Relaxed structures: Fm-3m BaSe(100) on Ia-3 Lu2O3(100)

5 cells of BaSe(100) on 1 of Lu2O3(100), with [031] along [001]; the film is strained by −2.0% and −2.0% in the plane and +0.9% along its normal. The learned potential PET-MAD placed the film on the substrate, for up to three pairs of terminations. DFT then relaxed up to 6 Å on each side of the interface, with the rest of the substrate held and the rest of the film rigid, and the same atoms of each slab alone.

The interface (30 Ba, 64 Lu, 96 O and 30 Se atoms), relaxed in r2SCAN+rVV10:
220
Lattice="10.2395 0 0 0 10.2395 0 0 0 53.76" pbc="T T F"
O 8.641 6.395 6.596
Lu 4.771 7.437 7.801
Lu 9.754 7.615 7.803
Lu 2.535 0.127 8.138
Lu 7.916 5.096 8.052
O 1.357 8.552 8.533
O 3.85 1.578 8.772
O 9.248 3.618 8.81
O 6.37 6.756 8.752
O 3.634 6.191 8.86
O 4.071 9.027 8.896
O 8.786 9.011 8.886
O 6.956 0.855 9.024
O 6.459 3.995 9.24
O 1.242 1.13 9.333
O 9.104 6.34 9.368
Lu 5.287 0.431 10.026
Lu 7.758 2.461 9.985
Lu 5.215 5.334 10.214
Lu 2.547 7.615 10.2
Lu 7.63 7.798 10.24
Lu 10.178 9.929 10.205
Lu 2.668 2.428 10.297
Lu 10.121 4.731 10.351
O 1.131 6.339 11.206
O 9.194 1.216 11.29
O 4.031 3.875 11.258
O 6.14 9.032 11.253
O 1.57 9.105 11.513
O 3.576 1.097 11.589
O 1.256 3.55 11.584
O 8.688 4.011 11.634
O 6.685 6.244 11.573
O 6.373 1.624 11.66
O 3.877 6.683 11.676
O 8.98 8.693 11.725
Lu 7.64 0.053 12.455
Lu 2.584 5.116 12.466
Lu 4.822 2.536 12.806
Lu 9.899 2.548 12.814
Lu 0.331 7.689 12.798
Lu 5.445 7.681 12.797
Lu 2.564 10.225 13.133
Lu 7.667 5.125 13.153
O 1.23 1.562 13.939
O 6.349 3.558 13.939
O 9.01 6.682 13.939
O 3.89 8.678 13.939
O 8.678 1.11 14.059
O 3.558 4.01 14.059
O 1.562 6.229 14.059
O 6.682 9.13 14.059
O 4.01 1.23 14.391
O 9.13 3.89 14.391
O 6.229 6.349 14.391
O 1.11 9.01 14.391
Lu 0 0.339 15.389
Lu 2.56 2.56 15.389
Lu 7.68 2.56 15.389
Lu 5.12 4.78 15.389
Lu 0 5.459 15.389
Lu 2.56 7.68 15.389
Lu 7.68 7.68 15.389
Lu 5.12 9.9 15.389
O 6.229 1.23 16.387
O 1.11 3.89 16.387
O 4.01 6.349 16.387
O 9.13 9.01 16.387
O 1.562 1.11 16.719
O 6.682 4.01 16.719
O 8.678 6.229 16.719
O 3.558 9.13 16.719
O 9.01 1.562 16.839
O 3.89 3.558 16.839
O 1.23 6.682 16.839
O 6.349 8.678 16.839
Lu 7.68 0 17.609
Lu 2.56 5.12 17.609
Lu 0.339 2.56 17.949
Lu 5.459 2.56 17.949
Lu 4.78 7.68 17.949
Lu 9.9 7.68 17.949
Lu 2.56 0 18.288
Lu 7.68 5.12 18.288
O 3.89 1.562 19.058
O 9.01 3.558 19.059
O 6.349 6.682 19.058
O 1.23 8.678 19.058
O 6.682 1.11 19.179
O 1.562 4.01 19.179
O 3.558 6.229 19.179
O 8.678 9.13 19.179
O 1.11 1.23 19.511
O 6.229 3.89 19.511
O 9.13 6.349 19.511
O 4.01 9.01 19.511
Lu 5.12 0.339 20.509
Lu 2.56 2.56 20.509
Lu 7.68 2.56 20.509
Lu 0 4.78 20.509
Lu 5.12 5.459 20.509
Lu 2.56 7.68 20.509
Lu 7.68 7.68 20.509
Lu 0 9.9 20.509
O 9.13 1.23 21.507
O 4.01 3.89 21.507
O 1.11 6.349 21.507
O 6.229 9.01 21.507
O 3.558 1.11 21.839
O 8.678 4.01 21.839
O 6.682 6.229 21.839
O 1.562 9.13 21.839
O 6.349 1.562 21.959
O 1.23 3.558 21.959
O 3.89 6.682 21.959
O 9.01 8.678 21.959
Lu 7.672 0.024 22.716
Lu 2.578 5.1 22.712
Lu 4.768 2.547 23.086
Lu 9.903 2.563 23.073
Lu 0.357 7.707 23.064
Lu 5.425 7.699 23.054
Lu 7.661 5.113 23.414
Lu 2.58 10.225 23.428
O 6.336 3.571 24.132
O 1.259 1.571 24.185
O 1.59 6.236 24.229
O 3.886 8.662 24.212
O 8.679 1.134 24.289
O 3.539 3.977 24.33
O 9.018 6.67 24.271
O 6.631 9.172 24.265
O 9.111 3.897 24.633
O 6.212 6.371 24.609
O 1.106 9.03 24.608
O 4.037 1.205 24.66
Lu 0.148 5.465 25.48
Lu 7.616 7.84 25.474
Lu 0.017 0.354 25.591
Lu 7.642 2.579 25.606
Lu 5.074 4.852 25.63
Lu 2.6 2.488 25.692
Lu 2.581 7.687 25.716
Lu 4.996 9.842 25.802
O 8.998 9.131 26.427
O 1.147 3.888 26.493
O 6.256 1.193 26.743
O 3.894 6.248 26.685
O 6.616 4.016 26.838
O 1.44 1.16 27.029
O 1.07 6.676 26.965
O 6.39 8.618 27.003
O 3.425 9.119 26.979
O 8.901 1.657 27.183
O 3.818 3.485 27.28
Lu 7.733 10.078 27.713
Lu 2.338 5.221 27.801
Lu 0.343 2.568 28.07
Lu 5.559 2.728 28.065
Ba 1.809 9.405 28.913
Ba 5.353 7.432 28.969
O 1.079 4.209 29.166
Se 4.772 0.606 29.891
Se 8.399 8.611 30.01
Se 6.478 4.269 30.285
Ba 9.687 5.634 30.398
Se 2.657 6.619 30.421
Se 0.465 1.561 30.699
Ba 3.104 3.377 30.744
Ba 7.64 1.336 31.012
Se 9.654 5.38 33.674
Ba 4.426 0.219 33.782
Ba 6.516 4.481 33.798
Ba 2.515 6.527 33.776
Ba 8.625 8.471 33.776
Ba 0.414 2.271 33.936
Se 3.465 3.358 33.885
Se 5.58 7.499 33.911
Se 7.511 1.329 34.023
Se 1.416 9.48 33.985
Se 4.502 0.29 37.181
Ba 7.574 1.314 37.181
Se 0.406 2.338 37.181
Ba 3.478 3.362 37.181
Se 6.55 4.386 37.181
Ba 9.622 5.41 37.181
Se 2.454 6.434 37.181
Ba 5.526 7.458 37.181
Se 8.598 8.482 37.181
Ba 1.43 9.506 37.181
Ba 4.502 0.29 40.515
Se 7.574 1.314 40.515
Ba 0.406 2.338 40.515
Se 3.478 3.362 40.515
Ba 6.55 4.386 40.515
Se 9.622 5.41 40.515
Ba 2.454 6.434 40.515
Se 5.526 7.458 40.515
Ba 8.598 8.482 40.515
Se 1.43 9.506 40.515
Se 4.506 0.288 43.849
Se 0.41 2.336 43.849
Se 6.554 4.384 43.849
Se 2.458 6.432 43.849
Se 8.601 8.48 43.849
Ba 7.577 1.313 43.852
Ba 3.481 3.361 43.852
Ba 9.625 5.409 43.852
Ba 5.529 7.457 43.852
Ba 1.433 9.505 43.852
Ba 4.506 0.293 47.111
Se 7.58 1.315 47.131
Ba 0.41 2.341 47.111
Se 3.484 3.363 47.131
Ba 6.554 4.389 47.111
Se 9.628 5.411 47.131
Ba 2.458 6.436 47.111
Se 5.532 7.459 47.131
Ba 8.602 8.484 47.111
Se 1.436 9.507 47.131

The strained slab of Fm-3m BaSe(100) alone (30 Ba and 30 Se atoms), relaxed in r2SCAN+rVV10:
60
Lattice="10.2395 0 0 0 10.2395 0 0 0 30.24" pbc="T T F"
Se 4.5 0.297 6.836
Se 0.404 2.344 6.84
Se 6.549 4.393 6.836
Se 2.454 6.44 6.837
Se 8.598 8.488 6.837
Ba 7.571 1.321 6.855
Ba 3.474 3.368 6.853
Ba 9.621 5.414 6.858
Ba 5.526 7.463 6.857
Ba 1.428 9.511 6.86
Ba 4.499 0.296 10.114
Se 7.57 1.322 10.118
Ba 0.401 2.345 10.118
Se 3.474 3.369 10.118
Ba 6.546 4.393 10.112
Se 9.619 5.418 10.119
Ba 2.452 6.439 10.115
Se 5.523 7.466 10.119
Ba 8.595 8.489 10.115
Se 1.427 9.512 10.121
Se 4.497 0.295 13.453
Ba 7.569 1.319 13.453
Se 0.401 2.343 13.453
Ba 3.473 3.367 13.453
Se 6.545 4.391 13.453
Ba 9.617 5.415 13.453
Se 2.449 6.439 13.453
Ba 5.521 7.463 13.453
Se 8.593 8.487 13.453
Ba 1.425 9.511 13.453
Ba 4.497 0.295 16.788
Se 7.569 1.319 16.788
Ba 0.401 2.343 16.788
Se 3.473 3.367 16.788
Ba 6.545 4.391 16.788
Se 9.617 5.415 16.788
Ba 2.449 6.439 16.788
Se 5.521 7.463 16.788
Ba 8.593 8.487 16.788
Se 1.425 9.511 16.788
Se 4.501 0.293 20.122
Ba 7.572 1.318 20.125
Se 0.405 2.341 20.122
Ba 3.476 3.366 20.125
Se 6.549 4.389 20.122
Ba 9.62 5.414 20.125
Se 2.453 6.437 20.122
Ba 5.524 7.462 20.125
Se 8.596 8.485 20.122
Ba 1.428 9.51 20.125
Ba 4.501 0.298 23.384
Se 7.575 1.32 23.404
Ba 0.405 2.345 23.384
Se 3.479 3.368 23.404
Ba 6.549 4.393 23.384
Se 9.623 5.416 23.404
Ba 2.453 6.441 23.384
Se 5.527 7.464 23.404
Ba 8.597 8.489 23.384
Se 1.431 9.512 23.404

The interface (30 Ba, 64 Lu, 96 O and 30 Se atoms), relaxed in r2SCAN+rVV10:
220
Lattice="10.2395 0 0 0 10.2395 0 0 0 56" pbc="T T F"
O 6.517 3.846 7.268
O 8.832 6.405 7.265
Lu 7.676 5.127 8.408
Lu 5.659 2.553 8.501
Lu 9.704 7.688 8.504
Lu 2.559 0.004 8.894
O 3.798 1.747 9.289
O 1.325 8.504 9.289
O 6.686 1.093 9.578
O 9.054 3.707 9.561
O 6.299 6.54 9.559
O 8.674 9.147 9.576
O 1.27 1.055 10.068
O 6.228 3.75 10.107
O 9.127 6.491 10.105
O 3.849 9.192 10.069
Lu 7.818 2.479 10.801
Lu 7.538 7.766 10.799
Lu 5.226 0.359 10.91
Lu 10.132 9.886 10.91
Lu 2.593 2.447 10.995
Lu 9.99 4.841 11.026
Lu 5.369 5.402 11.026
Lu 2.527 7.798 10.995
O 3.978 3.891 11.946
O 1.143 6.353 11.945
O 9.189 1.201 11.992
O 6.17 9.043 11.992
O 1.203 3.571 12.242
O 3.92 6.671 12.241
O 3.575 1.12 12.275
O 1.545 9.122 12.275
O 6.389 1.565 12.422
O 8.62 3.979 12.356
O 6.742 6.266 12.354
O 8.974 8.679 12.421
Lu 2.561 5.123 13.133
Lu 7.679 0.001 13.204
Lu 4.814 2.562 13.513
Lu 9.9 2.554 13.521
Lu 0.304 7.681 13.513
Lu 5.458 7.688 13.52
Lu 2.559 0 13.867
Lu 7.678 5.121 13.908
O 1.23 1.562 14.656
O 6.349 3.558 14.656
O 9.01 6.682 14.656
O 3.89 8.678 14.656
O 8.678 1.11 14.776
O 3.558 4.01 14.776
O 1.562 6.229 14.776
O 6.682 9.13 14.776
O 4.01 1.23 15.108
O 9.13 3.89 15.108
O 6.229 6.349 15.108
O 1.11 9.01 15.108
Lu 0 0.339 16.106
Lu 2.56 2.56 16.106
Lu 7.68 2.56 16.106
Lu 5.12 4.78 16.106
Lu 0 5.459 16.106
Lu 2.56 7.68 16.106
Lu 7.68 7.68 16.106
Lu 5.12 9.9 16.106
O 6.229 1.23 17.104
O 1.11 3.89 17.104
O 4.01 6.349 17.104
O 9.13 9.01 17.104
O 1.562 1.11 17.436
O 6.682 4.01 17.436
O 8.678 6.229 17.436
O 3.558 9.13 17.436
O 9.01 1.562 17.556
O 3.89 3.558 17.556
O 1.23 6.682 17.556
O 6.349 8.678 17.556
Lu 7.68 0 18.326
Lu 2.56 5.12 18.326
Lu 0.339 2.56 18.666
Lu 5.459 2.56 18.666
Lu 4.78 7.68 18.666
Lu 9.9 7.68 18.666
Lu 2.56 0 19.005
Lu 7.68 5.12 19.005
O 3.89 1.562 19.775
O 9.01 3.558 19.775
O 6.349 6.682 19.775
O 1.23 8.678 19.775
O 6.682 1.11 19.895
O 1.562 4.01 19.895
O 3.558 6.229 19.895
O 8.678 9.13 19.895
O 1.11 1.23 20.228
O 6.229 3.89 20.228
O 9.13 6.349 20.228
O 4.01 9.01 20.228
Lu 5.12 0.339 21.226
Lu 2.56 2.56 21.226
Lu 7.68 2.56 21.226
Lu 0 4.78 21.226
Lu 5.12 5.459 21.226
Lu 2.56 7.68 21.226
Lu 7.68 7.68 21.226
Lu 0 9.9 21.226
O 9.13 1.23 22.223
O 4.01 3.89 22.223
O 1.11 6.349 22.223
O 6.229 9.01 22.223
O 3.558 1.11 22.556
O 8.678 4.01 22.556
O 6.682 6.229 22.556
O 1.562 9.13 22.556
O 6.349 1.562 22.676
O 1.23 3.558 22.676
O 3.89 6.682 22.676
O 9.01 8.678 22.676
Lu 7.679 0 23.395
Lu 2.56 5.12 23.399
Lu 4.757 2.54 23.791
Lu 9.933 2.554 23.803
Lu 0.361 7.7 23.79
Lu 5.426 7.686 23.804
Lu 2.558 0.001 24.142
Lu 7.678 5.121 24.179
O 1.254 1.555 24.936
O 3.484 3.961 24.947
O 1.633 6.279 24.945
O 3.864 8.687 24.933
O 8.709 1.064 24.97
O 6.29 3.592 25.014
O 9.066 6.651 25.015
O 6.65 9.176 24.971
O 4.048 1.196 25.338
O 1.068 9.045 25.337
O 9.068 3.863 25.357
O 6.288 6.378 25.359
Lu 7.65 2.348 26.198
Lu 4.876 4.836 26.23
Lu 0.24 5.405 26.226
Lu 7.706 7.893 26.203
Lu 0.051 0.364 26.421
Lu 5.065 9.878 26.42
Lu 2.661 2.481 26.481
Lu 2.456 7.76 26.476
O 1.127 3.779 27.158
O 3.989 6.463 27.16
O 6.375 1.058 27.285
O 8.977 9.188 27.29
O 8.944 1.712 27.713
O 3.922 3.693 27.681
O 1.189 6.553 27.674
O 6.41 8.533 27.718
O 1.538 1.14 27.861
O 3.574 9.104 27.854
Lu 7.675 0.006 28.529
Lu 2.551 5.124 28.646
Lu 0.323 2.583 28.756
Lu 4.785 7.666 28.758
O 1.193 4.078 29.862
O 3.883 6.193 29.868
Ba 2.541 10.234 30.282
Se 9.471 0.955 30.885
Se 5.845 9.311 30.884
Ba 6.548 2.117 32.044
Se 7.648 5.137 32.096
Ba 8.751 8.155 32.056
Se 3.509 2.743 32.174
Ba 0.585 4.284 32.156
Ba 4.47 5.982 32.167
Se 1.55 7.52 32.179
Se 6.687 2.011 35.312
Se 8.6 8.266 35.318
Ba 3.543 3.025 35.4
Ba 7.644 5.138 35.409
Ba 1.504 7.25 35.405
Ba 9.776 1.039 35.479
Se 0.479 4.115 35.492
Se 4.57 6.162 35.496
Ba 5.51 9.24 35.478
Se 2.522 0.019 35.599
Ba 2.522 0.02 38.763
Se 9.69 1.044 38.763
Ba 6.618 2.068 38.763
Se 3.546 3.092 38.763
Ba 0.474 4.115 38.763
Se 7.642 5.139 38.763
Ba 4.57 6.163 38.763
Se 1.498 7.187 38.763
Ba 8.666 8.211 38.763
Se 5.594 9.235 38.763
Se 2.522 0.02 42.097
Ba 9.69 1.044 42.097
Se 6.618 2.068 42.097
Ba 3.546 3.092 42.097
Se 0.474 4.115 42.097
Ba 7.642 5.139 42.097
Se 4.57 6.163 42.097
Ba 1.498 7.187 42.097
Se 8.666 8.211 42.097
Ba 5.594 9.235 42.097
Ba 2.526 0.021 45.435
Se 9.694 1.045 45.432
Ba 6.622 2.068 45.435
Se 3.55 3.093 45.432
Ba 0.478 4.116 45.435
Se 7.646 5.141 45.432
Ba 4.574 6.164 45.435
Se 1.502 7.189 45.432
Ba 8.669 8.212 45.435
Se 5.598 9.237 45.432
Se 2.528 0.018 48.714
Ba 9.694 1.041 48.693
Se 6.624 2.066 48.714
Ba 3.55 3.089 48.693
Se 0.48 4.114 48.714
Ba 7.646 5.137 48.693
Se 4.576 6.162 48.714
Ba 1.503 7.185 48.693
Se 8.672 8.21 48.714
Ba 5.598 9.233 48.693
